Relaxed structures: Fm-3m Pd(111) on R-3m Ba3P2O8(0001)

13 cells of Pd(111) on 3 of Ba3P2O8(0001), with [3-41] along [10-10]; the film is strained by −2.8% and −2.8% in the plane and +3.0% along its normal. The learned potential PET-MAD placed the film on the substrate, for up to three pairs of terminations. DFT then relaxed up to 6 Å on each side of the interface, with the rest of the substrate held and the rest of the film rigid, and the same atoms of each slab alone.

The interface (Ba27O72P18Pd78), relaxed in r2SCAN+rVV10:
195
Lattice="0 9.6562 0 -8.3626 -4.8281 0 0 0 48" pbc="T T F"
Ba -5.574 -0.001 7.342
Ba -8.362 4.827 7.342
Ba -2.787 4.827 7.342
O -6.828 -2.487 7.775
O -2.795 0.162 7.769
O -7.106 2.331 7.777
O -4.04 2.342 7.775
O -1.531 2.331 7.777
O -5.583 4.99 7.769
O -0.008 4.99 7.769
O -4.319 7.159 7.777
O -1.253 7.17 7.775
P -5.577 -3.219 8.312
P -2.789 1.609 8.312
P -0.002 6.437 8.312
Ba -2.787 -1.606 9.813
Ba -5.574 3.222 9.813
Ba 0.001 3.222 9.813
O -5.574 -0.002 9.867
O -2.79 1.602 9.855
O -2.787 4.827 9.867
O -5.578 6.43 9.855
O -0.003 6.43 9.855
O 0.001 9.655 9.867
P -5.575 0 11.407
P 0 0 11.407
P -2.787 4.828 11.407
O -6.835 -0.727 11.928
O -4.315 -0.727 11.928
O -1.26 -0.727 11.928
O -5.575 1.455 11.928
O 0 1.455 11.928
O -7.103 4.101 11.928
O -4.047 4.101 11.928
O -1.528 4.101 11.928
O -2.788 6.283 11.928
Ba -5.575 -3.219 12.469
Ba -2.788 1.609 12.469
Ba 0 6.438 12.469
Ba -2.788 -1.609 14.194
Ba -5.575 3.219 14.194
Ba 0 3.219 14.194
O -7.103 -4.101 14.735
O -5.575 -1.455 14.735
O -6.835 0.727 14.735
O -4.315 0.727 14.735
O -1.26 0.727 14.735
O -2.788 3.373 14.735
O -4.047 5.556 14.735
O -1.528 5.556 14.735
O 0 8.201 14.735
P -5.575 0 15.265
P 0 0 15.265
P -2.788 4.828 15.265
Ba -5.575 -3.219 16.815
O -2.788 -1.609 16.831
O -5.575 0 16.799
O 0 0 16.799
Ba -2.788 1.609 16.815
O -5.575 3.219 16.831
O 0 3.219 16.831
O -2.788 4.828 16.799
Ba 0 6.438 16.815
P -2.788 -1.609 18.366
P -5.575 3.219 18.366
P 0 3.219 18.366
O -7.103 -2.337 18.896
O -4.047 -2.337 18.896
O -2.788 -0.155 18.896
O -6.835 2.491 18.896
O -4.315 2.491 18.896
O -1.26 2.491 18.896
O -5.575 4.673 18.896
O 0 4.673 18.896
O -1.528 7.319 18.896
Ba -5.575 0 19.436
Ba 0 0 19.436
Ba -2.788 4.828 19.436
Ba -5.575 -3.219 21.162
Ba -2.788 1.609 21.162
Ba 0 6.438 21.162
O -8.361 -3.069 21.694
O -7.098 -0.877 21.693
O -4.051 -0.879 21.69
O -5.575 1.757 21.698
O -6.84 3.95 21.7
O -4.309 3.949 21.704
O -1.264 3.949 21.693
O -2.787 6.587 21.69
O -1.522 8.776 21.692
P -2.788 -1.609 22.205
P -5.575 3.218 22.213
P 0.001 3.219 22.208
O -2.789 -1.61 23.744
O 0.001 3.222 23.746
O -5.556 -3.169 23.832
Ba -5.569 -0.021 23.836
Ba -0.023 0.006 23.838
O -2.743 1.565 23.837
O -5.579 3.213 23.75
Ba -2.762 4.849 23.838
O -0.067 6.426 23.848
P -2.787 1.606 25.381
P -5.569 6.437 25.375
P -0.002 6.444 25.392
O -7.093 0.892 25.884
O -4.056 0.886 25.896
O -8.355 3.075 25.908
O -2.792 3.068 25.878
O -6.832 5.703 25.877
O -4.31 5.702 25.895
O -5.57 -1.779 25.951
O -1.542 0.887 25.965
O -1.244 5.723 25.98
Ba -8.358 -1.61 26.27
Ba -2.791 -1.607 26.267
Ba -5.57 3.222 26.265
Pd -5.357 -2.386 29.02
Pd -2.121 0.947 29.008
Pd -3.433 5.401 29.041
Pd -0.855 6.134 29.006
Pd -0.196 8.737 29.041
Pd -7.924 -3.152 29.148
Pd -4.705 0.215 29.057
Pd -6.647 2.048 29.132
Pd -4.052 2.8 29.142
Pd -7.271 -0.535 29.152
Pd -1.505 3.551 29.154
Pd -6 4.672 29.15
Pd -2.78 8.002 29.238
Pd -6.881 -2.041 31.433
Pd -4.325 -1.294 31.429
Pd -1.725 -0.536 31.428
Pd -6.228 0.567 31.442
Pd -3.657 1.296 31.404
Pd -1.098 2.046 31.427
Pd -8.184 2.417 31.394
Pd -5.597 3.159 31.443
Pd -3.033 3.914 31.44
Pd -0.447 4.652 31.429
Pd -7.527 5.007 31.439
Pd -4.947 5.775 31.407
Pd -2.373 6.487 31.425
Pd -6.509 -3.539 33.732
Pd -5.867 -0.938 33.737
Pd -3.294 -0.194 33.73
Pd -0.721 0.549 33.737
Pd -7.796 0.922 33.728
Pd -5.218 1.662 33.737
Pd -2.651 2.405 33.728
Pd -0.078 3.148 33.737
Pd -7.157 3.514 33.731
Pd -4.583 4.266 33.734
Pd -2.006 5.006 33.737
Pd -3.937 6.861 33.729
Pd -1.364 7.605 33.727
Pd -8.074 -3.194 36.041
Pd -5.5 -2.451 36.041
Pd -7.43 -0.594 36.041
Pd -4.857 0.149 36.041
Pd -2.284 0.892 36.041
Pd -6.787 2.006 36.041
Pd -4.214 2.748 36.041
Pd -1.641 3.491 36.041
Pd -6.144 4.606 36.041
Pd -3.571 5.348 36.041
Pd -0.998 6.091 36.041
Pd -2.927 7.948 36.041
Pd -0.354 8.691 36.041
Pd -6.999 -2.082 38.334
Pd -4.426 -1.339 38.334
Pd -1.853 -0.596 38.334
Pd -6.356 0.518 38.334
Pd -3.783 1.261 38.334
Pd -1.21 2.003 38.334
Pd -8.286 2.375 38.334
Pd -5.712 3.118 38.334
Pd -3.139 3.86 38.334
Pd -0.566 4.603 38.334
Pd -7.642 4.975 38.334
Pd -5.069 5.717 38.334
Pd -2.496 6.46 38.334
Pd -6.573 -3.567 40.655
Pd -5.93 -0.968 40.655
Pd -3.357 -0.225 40.655
Pd -0.783 0.518 40.655
Pd -7.859 0.889 40.655
Pd -5.286 1.632 40.655
Pd -2.713 2.375 40.655
Pd -0.14 3.118 40.655
Pd -7.216 3.489 40.655
Pd -4.643 4.232 40.655
Pd -2.07 4.975 40.655
Pd -4 6.832 40.655
Pd -1.427 7.574 40.655

The strained slab of Fm-3m Pd(111) alone (Pd78), relaxed in r2SCAN+rVV10:
78
Lattice="0 9.6562 0 -8.3626 -4.8281 0 0 0 25.6" pbc="T T F"
Pd -7.922 -3.14 7.019
Pd -5.35 -2.397 7.017
Pd -7.279 -0.54 7.019
Pd -4.706 0.203 7.018
Pd -2.133 0.946 7.017
Pd -6.636 2.06 7.016
Pd -4.063 2.803 7.017
Pd -1.49 3.545 7.018
Pd -5.993 4.659 7.017
Pd -3.419 5.403 7.017
Pd -0.846 6.145 7.018
Pd -2.776 8.002 7.019
Pd -0.203 8.745 7.017
Pd -6.856 -2.026 9.336
Pd -4.283 -1.283 9.335
Pd -1.71 -0.54 9.335
Pd -6.213 0.574 9.335
Pd -3.64 1.317 9.333
Pd -1.067 2.059 9.335
Pd -8.143 2.431 9.333
Pd -5.569 3.173 9.335
Pd -2.997 3.916 9.334
Pd -0.423 4.659 9.336
Pd -7.499 5.03 9.335
Pd -4.926 5.774 9.334
Pd -2.353 6.516 9.335
Pd -6.444 -3.511 11.64
Pd -5.801 -0.911 11.64
Pd -3.228 -0.169 11.64
Pd -0.654 0.574 11.64
Pd -7.731 0.946 11.639
Pd -5.157 1.688 11.64
Pd -2.584 2.431 11.639
Pd -0.011 3.174 11.641
Pd -7.087 3.545 11.64
Pd -4.514 4.288 11.639
Pd -1.941 5.031 11.64
Pd -3.871 6.888 11.64
Pd -1.298 7.631 11.64
Pd -7.963 -3.147 13.945
Pd -5.39 -2.405 13.945
Pd -7.32 -0.548 13.945
Pd -4.747 0.195 13.945
Pd -2.174 0.938 13.945
Pd -6.677 2.052 13.945
Pd -4.104 2.795 13.945
Pd -1.53 3.538 13.945
Pd -6.033 4.652 13.945
Pd -3.46 5.395 13.945
Pd -0.887 6.137 13.945
Pd -2.817 7.994 13.945
Pd -0.244 8.737 13.945
Pd -6.888 -2.036 16.239
Pd -4.315 -1.293 16.239
Pd -1.742 -0.55 16.239
Pd -6.245 0.564 16.239
Pd -3.672 1.307 16.239
Pd -1.099 2.05 16.239
Pd -8.175 2.421 16.239
Pd -5.602 3.164 16.239
Pd -3.029 3.907 16.239
Pd -0.456 4.649 16.239
Pd -7.532 5.021 16.239
Pd -4.959 5.764 16.239
Pd -2.385 6.506 16.239
Pd -6.462 -3.521 18.56
Pd -5.819 -0.921 18.56
Pd -3.246 -0.179 18.56
Pd -0.673 0.564 18.56
Pd -7.749 0.936 18.56
Pd -5.176 1.678 18.56
Pd -2.603 2.421 18.56
Pd -0.03 3.164 18.56
Pd -7.106 3.535 18.56
Pd -4.533 4.278 18.56
Pd -1.96 5.021 18.56
Pd -3.889 6.878 18.56
Pd -1.316 7.621 18.56
